Relaxed structures: amorphous SiO2/HfO2 with an oxide layer of 75% Ag and 25% La

Each slab has the added oxide between SiO2 below and HfO2 above. Learned potentials melted, quenched and relaxed it. DFT then relaxed only its middle, for up to 12 steps.

A slab (Ag6Hf24La2O102Si24), relaxed in r2SCAN:
158
Lattice="10.5 0 0 0 10.5 0 0 0 28" pbc="T T F"
O 10.209 9.089 5.079
O 5.078 9.391 5.144
O 7.659 10.104 5.069
O 9.969 1.146 5.167
O 5.818 1.536 5.184
O 4.571 6.675 5.26
O 2.568 8.235 5.279
O 1.618 2.688 5.43
Si 6.171 0 5.645
O 4.926 4.071 5.631
Si 9.177 10.267 5.6
O 2.42 5.132 5.671
Si 4.148 8.184 5.734
O 7.561 3.459 5.819
Si 1.2 8.951 5.793
O 1.77 10.483 5.805
Si 0.911 1.338 5.936
Si 6.017 2.934 6.023
Si 4.015 5.354 6.048
Si 1.333 4.062 6.264
O 10.188 4.301 6.271
Si 8.727 3.839 6.908
O 0.701 8.116 7.098
O 9.097 10.41 7.24
O 6.209 0.022 7.275
O 4.386 8.223 7.356
O 0.667 1.459 7.535
O 5.759 2.565 7.594
O 4.184 5.686 7.657
O 1.819 3.884 7.786
O 8.077 5.046 7.769
O 8.884 2.545 7.881
Si 9.695 1.157 8.126
Si 5.887 1.155 8.385
Si 4.749 7.035 8.417
O 6.361 6.863 8.627
Si 0.97 7.788 8.632
O 1.575 6.31 8.805
O 4.501 0.702 9.032
Si 7.268 5.588 9.099
Si 1.77 4.732 9.171
O 1.833 9.025 9.263
O 10.054 7.84 9.363
O 9.531 0.702 9.636
O 6.99 1.108 9.603
O 6.457 4.419 9.897
O 4.183 7.383 9.891
O 7.844 9.088 9.903
O 3.195 4.611 9.95
Si 8.118 0.151 10.244
O 0.661 4.189 10.228
O 8.187 6.319 10.227
Si 8.785 7.807 10.319
Si 4.266 0.98 10.613
O 2.631 0.751 10.693
Si 1.934 9.795 10.682
O 4.758 2.525 10.796
Si 5.908 3.598 11.209
O 0.529 9.998 11.411
Si 3.337 4.773 11.542
Si 3.886 7.596 11.473
O 5.002 0.009 11.627
O 2.77 8.784 11.666
O 8.501 0.208 11.864
Si 0.606 4.133 11.902
O 9.211 8.155 11.856
O 3.011 6.292 11.995
O 4.884 4.619 12.081
O 7.025 3.079 12.195
O 2.259 3.823 12.29
Si 9.732 9.652 12.272
O 10.335 2.876 12.525
O 0.217 5.575 12.46
O 5.062 7.668 12.539
Ag 3.761 10.355 13.317
La 8.509 2.308 13.697
O 10.068 9.678 13.831
Ag 9.247 5.546 13.917
Ag 1.345 8.323 13.909
Ag 2.955 2.474 14.01
La 4.864 6.203 14.274
Ag 8.354 8.493 14.385
Ag 5.549 0.634 15.009
O 7.718 0.526 15.145
O 7.985 4.294 15.118
O 2.96 7.447 15.086
O 6.758 7.388 15.091
O 3.216 0.545 15.287
O 3.434 4.359 15.338
O 9.08 2.306 16.752
O 0.95 5.773 16.77
Hf 2.108 7.59 16.796
O 0.959 9.419 16.782
Hf 2.421 4.287 16.944
O 6.136 5.633 16.887
Hf 7.233 7.577 16.949
O 6.201 9.487 16.93
Hf 2.379 0.431 17.015
O 1.513 2.365 16.969
O 6.506 2.376 16.981
Hf 7.771 4.1 17.01
Hf 7.785 0.603 17.093
O 8.669 9.019 17.436
O 8.649 6.192 17.454
O 3.319 6.22 17.692
O 3.327 8.995 17.655
O 3.994 0.865 18.162
O 3.957 3.827 18.21
Hf 10.39 2.357 18.34
Hf 5.276 2.364 18.524
Hf 5.028 5.639 18.491
Hf 10.327 5.711 18.468
Hf 5.04 9.533 18.477
Hf 10.323 9.47 18.47
O 9.212 0.683 18.631
O 9.186 4.009 18.558
O 6.014 7.578 18.798
O 1.2 0.553 18.911
O 1.169 4.142 18.93
O 0.777 7.595 18.854
O 6.43 0.599 18.977
O 6.416 4.105 19
O 5.183 2.346 20.602
O 10.433 2.344 20.597
O 5.186 5.844 20.601
O 10.438 5.847 20.6
O 5.186 9.347 20.602
O 10.436 9.348 20.6
O 2.461 2.346 20.799
O 7.712 2.345 20.797
O 2.465 5.844 20.798
O 7.714 5.845 20.795
O 2.464 9.346 20.798
O 7.713 9.345 20.804
Hf 1.35 0.594 21.083
Hf 6.601 0.595 21.087
Hf 1.351 4.095 21.084
Hf 6.6 4.095 21.084
Hf 1.353 7.595 21.084
Hf 6.602 7.595 21.086
Hf 3.936 2.345 22.189
Hf 9.188 2.344 22.185
Hf 3.938 5.843 22.187
Hf 9.187 5.844 22.185
Hf 3.938 9.345 22.187
Hf 9.19 9.344 22.188
O 2.793 0.595 22.61
O 5.234 0.597 22.559
O 8.044 0.597 22.612
O 10.486 0.596 22.557
O 2.792 4.096 22.613
O 5.234 4.094 22.558
O 8.042 4.095 22.608
O 10.483 4.095 22.555
O 2.794 7.596 22.609
O 5.235 7.593 22.558
O 8.044 7.592 22.612
O 10.485 7.596 22.556

A slab (Ag6Hf24La2O102Si24), relaxed in r2SCAN:
158
Lattice="10.5 0 0 0 10.5 0 0 0 29" pbc="T T F"
O 7.376 3.233 5.134
O 6.539 0.26 5.542
Si 7.037 1.801 5.919
O 9.09 5.178 6.034
O 6.461 5.6 6.088
Si 7.638 4.477 6.175
O 8.537 1.467 6.447
O 4.227 7.091 6.548
O 10.352 9.984 6.504
O 6.605 8.215 6.607
O 0.634 2.072 6.727
O 5.668 2.308 6.659
O 10.481 7.232 6.762
Si 6.073 9.755 6.759
Si 5.798 6.813 6.917
O 4.453 9.65 6.896
Si 9.944 0.983 7.034
O 2.06 8.692 7.029
O 3.15 3.108 7.124
O 0.946 4.693 7.136
Si 10.15 5.696 7.16
Si 0.469 8.68 7.279
Si 3.575 8.362 7.366
Si 1.544 3.213 7.465
O 7.687 3.846 7.673
Si 4.573 2.698 7.785
O 6.627 10.364 8.175
O 5.784 6.479 8.525
O 9.738 0.863 8.634
O 4.537 1.378 8.741
O 5.279 3.87 8.7
O 9.519 5.755 8.653
O 0.088 8.867 8.862
O 3.736 7.984 8.955
O 1.504 2.949 9.053
Si 6.876 3.673 9.057
Si 5.978 0.838 9.306
O 6.984 2.126 9.559
Si 10.478 10.301 9.621
Si 4.934 7.161 9.728
O 1.481 0.412 9.93
O 7.372 4.857 10.027
Si 8.994 5.109 10.06
Si 1.772 1.989 10.356
O 9.44 3.579 10.45
O 5.944 8.124 10.577
O 5.631 0.187 10.683
O 4.251 6.132 10.726
O 9.562 10.108 10.922
O 3.157 2.273 11.14
O 9.313 6.042 11.328
O 0.677 2.149 11.544
Si 5.82 9.384 11.602
Si 9.784 2.835 11.879
Ag 5.841 5.055 12.033
O 7.27 9.758 12.316
Si 8.766 10.39 12.294
O 8.798 1.586 12.448
Ag 2.401 10.163 12.517
La 3.054 6.637 12.609
O 1.237 8.222 12.647
O 4.55 9.272 12.556
Si 3.494 2.855 12.683
O 2.992 4.371 12.843
Si 9.144 5.541 12.9
O 9.911 4.04 12.971
O 5.047 2.622 13.082
O 7.683 5.146 13.365
O 9.505 9.525 13.463
O 2.512 1.879 13.646
O 5.062 6.911 13.643
O 9.845 6.751 13.734
Si 0.049 8.244 13.716
Ag 5.086 0.391 14.079
La 7.058 3.072 14.618
O 0.456 0.939 15.086
Si 1.991 1.419 15.13
O 5.563 4.702 15.089
Si 5.235 6.28 15.089
O 0.577 8.551 15.193
Ag 3.428 8.68 15.39
O 3.088 0.278 15.628
O 6.711 0.971 15.553
Ag 6.628 9.207 15.598
Ag 3.748 3.716 15.678
O 3.704 6.462 15.79
O 6.325 7.046 16.048
O 2.225 2.411 16.414
Hf 10.305 10.017 16.361
O 7.825 2.973 17.064
O 8.576 0.073 17.426
O 9.592 8.321 17.384
O 5.037 10.212 17.543
Hf 6.843 1.27 17.624
O 4.961 2.213 17.574
O 1.362 5.065 17.61
O 1.342 10.363 17.565
Hf 3.339 0.953 17.67
O 4.98 4.943 17.68
O 8.508 5.604 17.768
Hf 3.191 6.097 17.799
Hf 6.563 6.307 17.973
Hf 10.362 6.523 18.149
O 1.793 7.547 18.123
O 4.612 7.384 18.454
O 10.156 2.724 18.843
Hf 8.451 3.773 18.917
O 7.016 7.98 18.917
O 2.99 2.46 19.091
Hf 1.323 3.679 19.142
Hf 8.654 9.236 19.085
Hf 4.957 3.572 19.151
Hf 5.221 9.119 19.163
Hf 1.311 9.167 19.222
O 6.792 2.573 19.324
O 3.24 10.102 19.468
O 6.84 10.417 19.527
O 3.212 5.051 19.587
O 6.66 5.085 19.61
O 10.261 5.133 19.653
O 10.19 7.812 19.668
O 10.244 10.384 19.674
O 1.488 3.934 21.265
O 4.982 3.934 21.264
O 8.485 3.939 21.259
O 1.482 9.185 21.262
O 4.991 9.186 21.26
O 8.481 9.187 21.262
O 8.485 1.215 21.447
O 1.484 1.21 21.462
O 4.987 1.21 21.456
O 1.487 6.46 21.457
O 4.985 6.462 21.453
O 8.484 6.462 21.455
Hf 3.234 0.097 21.745
Hf 6.737 0.094 21.744
Hf 10.232 0.097 21.746
Hf 3.236 5.345 21.75
Hf 6.734 5.346 21.745
Hf 10.235 5.348 21.745
Hf 1.485 2.683 22.849
Hf 4.987 2.679 22.847
Hf 8.485 2.681 22.841
Hf 1.485 7.931 22.845
Hf 4.986 7.931 22.845
Hf 8.484 7.932 22.846
O 3.234 3.973 23.223
O 6.733 3.972 23.215
O 10.233 3.975 23.216
O 3.235 9.224 23.214
O 6.734 9.223 23.22
O 10.23 9.224 23.217
O 3.237 1.532 23.273
O 6.739 1.53 23.27
O 10.23 1.533 23.272
O 3.237 6.783 23.273
O 6.733 6.781 23.272
O 10.235 6.783 23.271

A slab (Ag6Hf24La2O102Si24), relaxed in r2SCAN:
158
Lattice="10.5 0 0 0 10.5 0 0 0 29" pbc="T T F"
O 6.931 1.698 5.296
O 6.355 4.455 5.526
O 7.755 9.486 5.52
O 8.863 3.273 5.645
O 6.727 7.056 5.795
Si 7.271 3.165 5.94
O 9.401 7.14 5.883
Si 6.895 0.259 6.098
O 0.881 2.665 6.133
O 5.298 10.439 6.1
O 4.234 6.1 6.21
Si 8.002 7.991 6.182
Si 5.842 5.8 6.341
O 1.516 6.285 6.349
O 3.029 1.208 6.718
O 3.01 3.944 6.74
Si 10.006 3.238 6.782
Si 2.876 5.554 6.934
Si 10.464 6.344 6.889
Si 2.219 2.569 7.052
O 10.113 4.796 7.228
Si 4.367 0.51 7.303
O 7.133 3.147 7.553
O 7.339 0.576 7.656
O 8.03 8.326 7.767
O 6.109 5.636 7.928
O 9.803 2.257 8.101
O 5.075 1.674 8.206
O 10.271 7.116 8.313
O 4.183 9.731 8.266
Si 6.678 1.872 8.423
O 2.779 5.827 8.534
O 1.797 2.549 8.632
Si 8.895 7.682 8.972
Si 0.393 1.984 9.244
O 5.551 7.937 9.245
Si 6.144 6.465 9.298
O 0.3 0.41 9.568
O 7.762 6.606 9.697
Si 4.839 9.3 9.698
O 7.17 1.942 9.948
Si 3.365 5.63 10.053
O 9.315 8.74 10.069
O 5.024 5.696 10.221
O 6.026 10.186 10.361
O 0.092 2.829 10.579
O 2.984 4.191 10.69
O 3.655 9.145 10.792
Si 10.175 10.005 10.778
O 2.591 6.789 10.865
Si 7.136 0.697 11.015
O 0.966 8.967 11.186
O 8.64 0.155 11.303
Si 2.426 8.298 11.445
O 4.077 2.065 11.996
Ag 7.387 6.063 12.026
O 0.354 0.714 12.135
Si 0.273 2.374 12.119
Si 3.175 3.414 12.095
O 6.569 1.245 12.434
O 1.699 2.991 12.664
O 9.536 2.886 12.985
Si 5.08 1.38 13.12
O 3.98 4.436 13.097
O 2.522 8.158 13.069
O 8.897 7.493 13.396
O 6.768 4.353 13.488
Ag 0.4 7.929 13.47
O 6.197 7.583 13.666
O 4.587 10.489 13.666
Ag 1.407 0.178 13.895
Ag 9.024 10.454 13.942
Si 5.261 4.123 14.077
O 5.191 2.499 14.332
Si 7.621 7.622 14.385
Hf 8.34 3.376 14.504
La 4.249 8.529 14.665
O 8.138 1.594 15.299
O 7.773 8.953 15.338
O 5.025 5.07 15.391
O 7.813 6.324 15.418
O 9.877 4.147 15.502
O 2.428 10.049 15.546
O 7.071 3.68 16.221
Ag 3.142 5.267 16.316
Ag 0.532 2.58 16.449
La 10.04 6.251 16.353
Hf 6.56 5.529 16.825
O 5.887 7.542 16.853
O 3.309 7.995 16.948
Hf 7.206 1.862 17.107
O 5.908 0.236 17.241
Hf 7.218 9.079 17.3
O 1.444 5.604 17.445
Hf 2.146 9.701 17.39
O 8.448 0.162 17.654
O 0.652 8.38 17.659
O 1.658 1.268 17.799
O 8.32 5.336 17.964
O 8.705 7.885 18.037
O 5.515 2.505 18.366
O 8.595 2.561 18.473
O 5.31 5.581 18.474
Hf 4.529 7.745 18.494
O 3.617 9.677 18.804
Si 10.063 8.195 18.871
O 6.079 8.951 19.103
Hf 5.167 0.463 19.246
Hf 1.762 2.413 19.42
O 3.015 4.082 19.394
Hf 1.724 5.653 19.395
Hf 8.899 0.664 19.529
O 0.382 4.083 19.549
Hf 8.786 4.262 19.515
Hf 5.119 3.95 19.661
O 9.998 9.506 19.73
O 0.01 6.888 19.793
O 3.308 6.878 19.892
O 6.97 1.073 20.018
O 3.582 1.646 20.013
O 0.03 1.632 20.074
O 6.983 4.053 20.226
O 1.714 0.22 21.626
O 5.217 0.22 21.625
O 8.712 0.214 21.623
O 1.708 5.469 21.623
O 5.215 5.471 21.621
O 8.718 5.464 21.621
O 1.715 2.745 21.814
O 5.214 2.747 21.812
O 8.714 2.74 21.817
O 1.714 7.995 21.815
O 5.214 7.997 21.812
O 8.716 7.991 21.814
Hf 3.464 1.629 22.107
Hf 6.963 1.627 22.108
Hf 10.465 1.626 22.106
Hf 3.463 6.881 22.104
Hf 6.963 6.878 22.102
Hf 10.464 6.875 22.107
Hf 1.714 4.213 23.205
Hf 5.214 4.214 23.203
Hf 8.714 4.212 23.206
Hf 1.715 9.462 23.207
Hf 5.215 9.463 23.206
Hf 8.714 9.46 23.206
O 3.464 0.254 23.577
O 6.965 0.254 23.581
O 10.462 0.252 23.578
O 3.465 3.064 23.632
O 6.961 3.064 23.632
O 10.466 3.061 23.632
O 3.462 5.505 23.573
O 6.964 5.505 23.573
O 10.461 5.502 23.582
O 3.465 8.312 23.633
O 6.963 8.312 23.629
O 10.465 8.311 23.634

A slab (Ag6Hf24La2O102Si24), relaxed in r2SCAN:
158
Lattice="10.5 0 0 0 10.5 0 0 0 29" pbc="T T F"
O 0.493 5.216 5.231
O 2.573 7.153 5.419
O 10.473 7.84 5.674
O 10.097 2.412 5.834
Si 1.056 6.641 5.856
O 5.292 7.533 5.938
O 3.752 9.564 5.971
O 7.954 8.522 6.084
Si 0.107 3.94 6.223
O 7.368 5.939 6.299
Si 3.743 7.962 6.271
O 5.491 1.182 6.437
Si 6.806 7.455 6.554
Si 9.496 8.738 6.626
O 10.063 10.273 6.561
O 2.925 1.389 6.71
Si 4.159 0.345 6.863
Si 9.605 1.288 6.943
O 1.523 3.655 6.927
O 8.011 1.134 6.971
O 6.892 3.44 7.091
O 9.396 4.462 7.161
Si 7.82 4.749 7.324
Si 6.64 1.864 7.368
O 1.114 6.364 7.448
Si 2.595 2.684 7.6
O 3.295 7.754 7.835
O 3.906 3.559 7.92
O 6.683 7.696 8.166
O 9.544 8.254 8.187
O 10.08 1.79 8.437
O 5.128 5.672 8.388
O 4.412 10.347 8.399
Si 2.109 6.927 8.58
O 7.615 5.301 8.842
O 6.284 1.548 8.934
O 2.072 2.208 9.037
Si 4.027 4.717 9.041
Si 6.416 6.373 9.05
O 2.721 5.625 9.31
O 0.629 10.213 9.415
Si 0.722 1.348 9.503
Si 10.484 8.722 9.46
O 1.297 7.787 9.641
Si 5.224 0.568 9.668
Ag 9.247 4.893 10.274
O 4.435 4.047 10.418
O 6.222 6.521 10.632
O 9.502 8.307 10.639
O 6.079 10.062 10.574
O 4.273 1.429 10.665
O 0.407 1.767 11.007
O 0.445 4.385 11.322
Si 4.062 2.848 11.45
Si 0.891 2.993 12.001
O 2.538 2.953 12.007
Si 6.492 9.81 12.149
Si 6.396 6.878 12.24
Si 9.007 8.292 12.168
O 8.114 9.612 12.316
O 8.052 6.991 12.409
O 5.801 8.368 12.417
O 4.984 3.164 12.726
Ag 0.686 6.069 12.656
O 10.393 8.22 13.025
O 6.195 0.522 13.111
O 5.724 5.91 13.335
O 0.314 2.763 13.467
Ag 4.336 0.99 14.138
Hf 4.214 4.42 14.159
Ag 9.313 4.379 14.181
O 1.901 9.966 14.159
O 2.47 5.405 14.266
Si 0.648 8.956 14.333
Ag 7.545 1.323 14.591
O 1.423 7.681 15.023
O 5.543 8.348 15.132
O 10.019 9.789 15.079
O 3.63 2.778 15.218
O 8.197 5.988 15.273
La 0.88 1.344 15.399
Si 1.655 6.117 15.53
Hf 6.357 6.702 15.68
O 5.02 5.147 15.773
O 9.12 1.975 15.927
O 0.272 5.417 15.856
La 3.559 8.829 16.083
Ag 8.062 9.578 16.272
O 2.746 0.575 16.733
O 2.704 6.365 16.744
O 5.747 0.641 17.016
Hf 4.248 2.043 17.089
Hf 9.152 6.052 17.143
O 7.655 7.501 17.193
Si 9.262 2.802 17.304
O 8.268 4.079 17.279
O 0.292 3.288 17.507
O 5.264 6.974 17.531
O 0.337 0.341 17.646
O 0.051 7.335 17.702
O 2.978 3.504 17.846
O 5.562 3.59 17.762
Hf 4.202 5.236 17.936
O 2.71 8.757 18.329
Hf 2.087 0.131 18.725
O 8.703 2.094 18.671
O 7.875 9.931 18.658
O 3.927 1.022 18.857
Hf 5.953 0.261 18.959
O 8.092 5.761 19.014
Hf 6.668 7.215 18.996
Hf 1.423 7.261 19.045
Hf 9.553 0.242 19.146
Hf 1.454 3.802 19.127
Hf 7.081 3.835 19.058
O 2.784 5.655 19.244
O 0.39 5.432 19.601
O 5.677 5.433 19.557
O 5.691 8.89 19.639
O 0.956 1.856 19.679
O 6.299 2.05 19.728
O 0.544 9.214 19.673
O 9.51 0.25 21.28
O 4.259 0.253 21.284
O 4.26 3.757 21.286
O 9.511 3.751 21.276
O 4.259 7.253 21.287
O 9.508 7.25 21.277
O 1.539 0.249 21.483
O 6.789 0.249 21.47
O 1.541 3.748 21.48
O 6.79 3.749 21.471
O 6.786 7.247 21.478
O 1.54 7.251 21.482
Hf 0.427 1.999 21.765
Hf 5.674 1.999 21.761
Hf 0.427 5.499 21.762
Hf 5.672 5.497 21.769
Hf 0.426 8.998 21.765
Hf 5.674 8.999 21.764
Hf 3.013 0.249 22.872
Hf 8.26 0.247 22.862
Hf 3.012 3.749 22.872
Hf 8.262 3.747 22.861
Hf 3.012 7.249 22.873
Hf 8.263 7.246 22.863
O 4.309 2.002 23.238
O 9.558 2.002 23.236
O 4.309 5.5 23.248
O 9.558 5.497 23.233
O 4.311 9.002 23.242
O 9.559 8.995 23.236
O 1.867 1.999 23.297
O 7.116 1.997 23.285
O 1.866 5.5 23.293
O 7.117 5.495 23.291
O 1.868 9 23.296
O 7.118 9 23.286

A slab (Ag6Hf24La2O102Si24), relaxed in r2SCAN:
158
Lattice="10.5 0 0 0 10.5 0 0 0 28" pbc="T T F"
O 1.396 0.926 5.017
O 4.021 1.155 5.059
O 2.792 8.955 5.064
O 6.609 2.054 5.213
O 0.823 3.657 5.322
Si 2.76 0.124 5.477
O 9.337 1.757 5.464
O 4.261 6.503 5.514
O 4.731 3.863 5.587
Si 0.438 2.083 5.707
Si 5.057 2.26 5.745
O 1.676 6.366 5.912
Si 2.963 7.455 5.895
O 9.622 5.495 6.124
Si 7.914 2.068 6.218
Si 0.707 5.04 6.261
Si 5.08 5.308 6.312
O 6.716 5.609 6.325
O 8.079 3.522 6.922
Si 8.201 5.135 6.894
O 2.84 0.066 7.096
O 0.707 1.94 7.289
O 7.493 1.018 7.408
O 5.08 1.998 7.358
O 3.342 8.028 7.372
O 5.368 9.921 7.671
O 1.086 4.467 7.773
O 4.499 5.243 7.841
Si 3.788 9.513 7.865
Si 6.01 0.874 8.087
O 8.447 5.785 8.351
Si 0.792 3.009 8.492
O 9.831 2.965 9.18
O 6.159 6.594 9.334
O 8.123 8.428 9.333
Si 5.019 5.393 9.384
Si 7.758 6.835 9.397
O 3.503 9.355 9.486
O 5.988 1.24 9.634
O 9.29 0.36 9.694
O 1.861 2.65 9.669
O 5.851 3.967 9.717
Ag 1.945 7.118 9.814
O 0.102 8.491 10.234
Si 9.332 1.875 10.267
O 3.741 5.739 10.284
Si 9.213 9.298 10.273
Si 6.311 2.61 10.462
O 7.907 2.439 10.8
O 8.425 6.354 10.809
O 1.984 0.264 10.921
Si 1.639 1.803 11.065
Si 3.255 9.748 11.079
O 0.034 1.937 11.43
Ag 1.979 5.072 11.71
O 5.502 2.446 11.836
O 8.633 9.513 11.807
O 4.508 10.321 11.835
O 6.168 5.683 11.868
Ag 6.518 9.823 11.857
Ag 0.118 7.399 12.146
O 2.585 8.579 12.087
O 2.652 2.369 12.209
Si 7.748 5.92 12.191
Si 4.197 2.675 12.745
O 8.462 4.551 12.661
O 4.04 4.308 12.796
Si 5.032 5.559 12.994
Ag 8.739 0.768 13.164
O 4.13 6.867 13.171
O 7.891 7.049 13.334
Si 2.837 7.782 13.498
O 0.375 4.062 13.743
O 1.476 6.94 13.899
Si 9.249 4.028 13.981
O 4.442 2.031 14.178
O 8.567 2.611 14.431
O 5.916 5.299 14.352
O 3.258 8.747 14.775
O 9.158 5.27 15.107
Hf 1.04 5.211 15.312
O 2.983 5.224 15.287
Hf 7.519 6.659 15.255
La 2.55 1.6 15.572
O 5.452 7.558 15.657
Ag 9.658 9.679 15.815
La 6.622 2 15.866
Si 4.394 8.765 15.975
Hf 4.753 5.371 16.09
O 1.089 3.329 16.287
O 8.088 8.185 16.346
O 4.741 10.358 16.28
O 0.931 0.288 16.486
O 4.811 3.411 16.547
O 6.872 5.414 16.7
O 7.588 0.271 17.27
O 0.647 5.566 17.299
O 3.878 8.428 17.496
O 7.738 3.025 17.703
O 3.111 1.672 17.825
O 0.461 8.48 17.815
O 4.047 5.473 17.938
Hf 0.555 3.517 18.209
Hf 7.645 8.557 18.317
Hf 4.282 0.071 18.432
Hf 0.63 10.353 18.412
O 10.076 1.749 18.536
Hf 4.26 3.306 18.497
Hf 7.58 5.237 18.575
O 5.568 1.669 18.662
O 6.315 7.017 18.718
Hf 7.973 1.399 18.785
Hf 0.456 6.831 18.807
O 8.86 6.987 18.751
Hf 4.193 7.092 19.034
O 2.302 3.855 19.146
O 9.494 4.461 19.143
O 5.893 9.502 19.172
O 9.154 9.809 19.174
O 2.456 9.953 19.195
O 5.92 4.292 19.257
O 2.309 7.151 19.435
O 0.628 0.454 20.796
O 4.138 0.454 20.798
O 7.628 0.455 20.799
O 0.632 5.706 20.795
O 4.136 5.703 20.797
O 7.63 5.705 20.797
O 0.632 3.175 20.985
O 4.134 3.174 20.987
O 7.636 3.175 20.989
O 0.628 8.426 20.999
O 4.132 8.425 20.996
O 7.626 8.424 20.997
Hf 2.384 4.289 21.273
Hf 5.885 4.291 21.273
Hf 9.384 4.289 21.275
Hf 2.38 9.537 21.28
Hf 5.88 9.541 21.285
Hf 9.377 9.538 21.282
Hf 0.63 1.702 22.379
Hf 4.132 1.702 22.38
Hf 7.632 1.703 22.382
Hf 0.629 6.948 22.385
Hf 4.13 6.949 22.385
Hf 7.627 6.949 22.386
O 2.38 0.403 22.752
O 5.881 0.406 22.761
O 9.377 0.403 22.755
O 2.381 2.845 22.798
O 5.883 2.849 22.8
O 9.385 2.847 22.804
O 2.38 5.649 22.751
O 5.881 5.652 22.755
O 9.381 5.652 22.753
O 2.38 8.092 22.808
O 5.877 8.096 22.814
O 9.376 8.093 22.809

A slab (Ag6Hf24La2O102Si24), relaxed in r2SCAN:
158
Lattice="10.5 0 0 0 10.5 0 0 0 29" pbc="T T F"
O 1.267 0.123 5.342
O 0.49 7.967 5.446
O 6.557 0.323 5.536
O 2.345 2.781 5.514
O 9.202 10.196 5.583
O 3.813 0.568 5.654
O 9.549 5.747 5.835
O 5.148 8.707 5.943
Si 0.176 9.542 5.914
Si 2.338 1.19 5.971
O 1.743 5.409 5.999
O 7.135 4.186 6.16
O 4.388 4.452 6.227
Si 0.481 6.482 6.232
Si 5.132 10.328 6.199
O 7.004 6.656 6.255
Si 2.765 4.144 6.369
Si 8.097 5.47 6.535
Si 7.849 10.387 6.467
Si 6.256 7.944 6.874
Si 5.749 4.013 7.05
O 7.51 8.94 7.138
O 0.181 9.492 7.528
O 1.971 1.234 7.555
O 5.652 2.505 7.604
O 7.8 0.941 7.729
O 5.297 0.058 7.825
O 0.517 6.892 7.806
O 2.685 3.723 7.939
O 8.501 5.274 8.111
O 5.387 7.601 8.205
Si 6.307 1.23 8.376
O 5.978 4.854 8.441
Si 0.326 8.301 8.596
Si 2.272 2.344 8.684
Si 7.35 5.203 9.269
O 1.668 8.677 9.421
O 0.951 2.794 9.516
O 9.568 8.282 9.611
O 3.392 1.819 9.72
Si 5.785 7.539 9.792
O 7.158 6.68 9.901
O 6.452 1.135 9.993
O 6.107 9.063 10.169
O 7.674 4.202 10.493
O 4.79 6.96 10.931
Si 6.671 10.319 10.94
Si 1.002 3.439 11.021
Si 1.783 9.05 10.991
O 1.772 4.895 11.05
Si 9.435 8.882 11.108
Si 3.07 1.366 11.247
O 8.287 10.053 11.175
O 2.822 10.253 11.241
O 0.326 9.631 11.482
Ag 9.143 1.565 11.689
O 10.08 3.522 11.708
O 2.061 7.643 11.705
O 1.854 2.262 11.816
Si 7.361 4.332 12.11
O 9.169 7.705 12.146
O 4.3 1.719 12.203
O 5.838 4.889 12.195
Si 1.98 6.084 12.162
Si 4.974 6.257 12.442
O 6.024 10.421 12.405
O 7.482 2.932 12.904
O 8.382 5.368 12.885
O 3.423 5.835 12.87
O 0.594 6.028 13.047
Si 9.529 6.487 13.175
Si 4.866 0.684 13.311
O 5.744 7.084 13.574
Ag 0.005 3.101 13.812
Ag 7.002 8.874 14.055
O 3.769 10.274 14.051
O 5.57 1.441 14.538
Ag 2.281 1.27 14.7
O 9.247 6.968 14.677
O 8.011 0.157 14.906
Hf 7.291 2.431 14.892
O 6.432 4.016 15.534
O 9.205 2.407 15.63
O 1.356 3.005 15.555
La 7.134 6.145 15.611
Ag 10.336 8.525 15.551
Ag 3.465 3.72 16.244
La 5.004 10.333 16.379
O 0.39 10.423 16.383
O 6.232 8.313 16.465
Hf 8.888 0.5 16.581
O 6.977 1.374 17.032
Hf 0.183 3.552 17.078
O 9.263 4.964 17.126
O 3.371 1.408 17.335
O 1.666 4.969 17.47
O 2.972 9.201 17.665
Hf 1.726 0.238 17.818
O 7.192 6.229 17.91
O 8.653 9.273 17.919
O 9.227 2.11 18.054
Hf 6.682 8.165 18.41
O 1.287 2.209 18.465
O 5.535 9.928 18.677
O 5.256 2.705 18.936
Hf 7.083 2.042 18.965
Hf 8.729 5.517 18.955
O 10.382 6.965 19.08
Hf 3.42 2.288 19.217
O 0.269 0.026 19.313
Hf 1.536 5.633 19.308
O 5.111 7.429 19.281
O 10.433 4.162 19.414
Hf 3.883 8.893 19.438
Hf 9.682 8.81 19.556
O 2.932 0.394 19.849
Hf 10.155 2.038 19.784
O 7.905 3.74 19.77
O 8.211 0.646 19.943
O 2.706 4.016 19.918
O 2.513 7.364 19.884
O 8.082 7.538 19.909
O 1.199 2.133 21.513
O 6.445 2.139 21.519
O 1.19 5.637 21.517
O 6.442 5.633 21.504
O 1.192 9.127 21.519
O 6.445 9.128 21.512
O 3.723 2.131 21.712
O 8.971 2.135 21.707
O 3.716 5.633 21.706
O 8.969 5.635 21.716
O 3.72 9.131 21.707
O 8.97 9.136 21.72
Hf 2.607 0.381 21.998
Hf 7.858 0.385 22.003
Hf 2.606 3.882 21.996
Hf 7.855 3.885 21.997
Hf 2.602 7.382 22.001
Hf 7.857 7.384 21.997
Hf 5.191 2.132 23.102
Hf 10.442 2.135 23.096
Hf 5.193 5.632 23.089
Hf 10.44 5.634 23.104
Hf 5.191 9.129 23.094
Hf 10.443 9.133 23.106
O 1.236 0.384 23.469
O 4.045 0.38 23.525
O 6.484 0.382 23.47
O 9.296 0.391 23.531
O 1.235 3.886 23.469
O 4.044 3.884 23.523
O 6.485 3.889 23.469
O 9.293 3.883 23.526
O 1.234 7.385 23.479
O 4.044 7.382 23.521
O 6.484 7.379 23.465
O 9.293 7.385 23.531
